Relaxed crystal structures

CoAuO2 (P63/mmc), relaxed in r2SCAN+U:
{"group": "P6_3/mmc", "cell": {"a": 2.89, "c": 12.145}, "sites": [["Co", "2a", 0, 0, 0], ["Au", "2c", "1/3", "2/3", 0.25], ["O", "4f", "1/3", "2/3", 0.0783]]}

Co7MnAu8O16 (C2/m), relaxed in r2SCAN+U:
{"group": "C2/m", "cell": {"a": 10.125, "b": 5.797, "c": 12.164, "beta": 89.63}, "sites": [["Mn", "2a", 0, 0, 0], ["Co", "2b", 0, 0.5, 0], ["Co", "4e", 0.25, 0.25, 0], ["Co", "2c", 0, 0, 0.5], ["Co", "2d", 0, 0.5, 0.5], ["Co", "4f", 0.25, 0.25, 0.5], ["Au", "4i", 0.1713, 0, 0.2527], ["Au", "4i", 0.6667, 0, 0.2504], ["Au", "8j", 0.9175, 0.2497, 0.2511], ["O", "4i", 0.1795, 0, 0.084], ["O", "4i", 0.6655, 0, 0.0788], ["O", "8j", 0.9142, 0.2531, 0.079], ["O", "4i", 0.1667, 0, 0.4227], ["O", "4i", 0.6669, 0, 0.422], ["O", "8j", 0.9171, 0.2498, 0.4224]]}

AgCo7Au8O16 (P-3m1), relaxed in r2SCAN+U:
{"group": "P-3m1", "cell": {"a": 5.874, "c": 12.148}, "sites": [["Ag", "1a", 0, 0, 0], ["Co", "1b", 0, 0, 0.5], ["Co", "3e", 0.5, 0, 0], ["Co", "3f", 0.5, 0, 0.5], ["Au", "2d", "1/3", "2/3", 0.2506], ["Au", "6i", 0.1694, 0.8306, 0.7473], ["O", "2d", "1/3", "2/3", 0.0793], ["O", "2d", "1/3", "2/3", 0.4225], ["O", "6i", 0.1661, 0.8339, 0.5769], ["O", "6i", 0.1822, 0.8178, 0.9162]]}

Co7Au9O16 (C2/m), no spin, relaxed in r2SCAN+U:
{"group": "C2/m", "cell": {"a": 10.292, "b": 5.827, "c": 12.179, "beta": 89.56}, "sites": [["Au", "2a", 0, 0, 0], ["Co", "2b", 0, 0.5, 0], ["Co", "4e", 0.25, 0.25, 0], ["Co", "2c", 0, 0, 0.5], ["Co", "2d", 0, 0.5, 0.5], ["Co", "4f", 0.25, 0.25, 0.5], ["Au", "4i", 0.1773, 0, 0.2562], ["Au", "4i", 0.6664, 0, 0.2508], ["Au", "8j", 0.9188, 0.2485, 0.2523], ["O", "4i", 0.2051, 0, 0.0926], ["O", "4i", 0.6648, 0, 0.0793], ["O", "8j", 0.9116, 0.2584, 0.079], ["O", "4i", 0.166, 0, 0.4244], ["O", "4i", 0.6666, 0, 0.4225], ["O", "8j", 0.9171, 0.2497, 0.4233]]}

Co5MnAu6O12 (C2/m), relaxed in r2SCAN+U:
{"group": "C2/m", "cell": {"a": 5.079, "b": 8.699, "c": 12.173, "beta": 89.53}, "sites": [["Mn", "2a", 0, 0, 0], ["Co", "4g", 0, 0.334, 0], ["Co", "2c", 0, 0, 0.5], ["Co", "4h", 0, 0.3333, 0.5], ["Au", "4i", 0.342, 0, 0.2527], ["Au", "8j", 0.8353, 0.1673, 0.2513], ["O", "4i", 0.3584, 0, 0.0837], ["O", "8j", 0.8284, 0.1694, 0.0794], ["O", "4i", 0.3333, 0, 0.4228], ["O", "8j", 0.8344, 0.1667, 0.4225]]}

Co5MnAu6O12 (C2/m), relaxed in HSE06:
{"group": "C2/m", "cell": {"a": 5.08, "b": 8.696, "c": 12.093, "beta": 89.49}, "sites": [["Mn", "2a", 0, 0, 0], ["Co", "4g", 0, 0.3341, 0], ["Co", "2c", 0, 0, 0.5], ["Co", "4h", 0, 0.3332, 0.5], ["Au", "4i", 0.3421, 0, 0.2527], ["Au", "8j", 0.8356, 0.167, 0.2511], ["O", "4i", 0.3599, 0, 0.0832], ["O", "8j", 0.8286, 0.1689, 0.0784], ["O", "4i", 0.3334, 0, 0.4234], ["O", "8j", 0.8344, 0.1667, 0.4232]]}

CuCo5Au6O12 (P-31m), relaxed in r2SCAN+U:
{"group": "P-31m", "cell": {"a": 5.037, "c": 12.119}, "sites": [["Cu", "1a", 0, 0, 0], ["Co", "1b", 0, 0, 0.5], ["Co", "2c", "1/3", "2/3", 0], ["Co", "2d", "1/3", "2/3", 0.5], ["Au", "6k", 0.3368, 0, 0.2505], ["O", "6k", 0.3331, 0, 0.4221], ["O", "6k", 0.344, 0, 0.0804]]}

Co5PtAu6O12 (P-31m), relaxed in r2SCAN+U:
{"group": "P-31m", "cell": {"a": 5.321, "c": 12.064}, "sites": [["Co", "1a", 0, 0, 0], ["Co", "2c", "1/3", "2/3", 0], ["Co", "2d", "1/3", "2/3", 0.5], ["Pt", "1b", 0, 0, 0.5], ["Au", "6k", 0.328, 0, 0.2471], ["O", "6k", 0.3254, 0, 0.4151], ["O", "6k", 0.3411, 0, 0.0805]]}
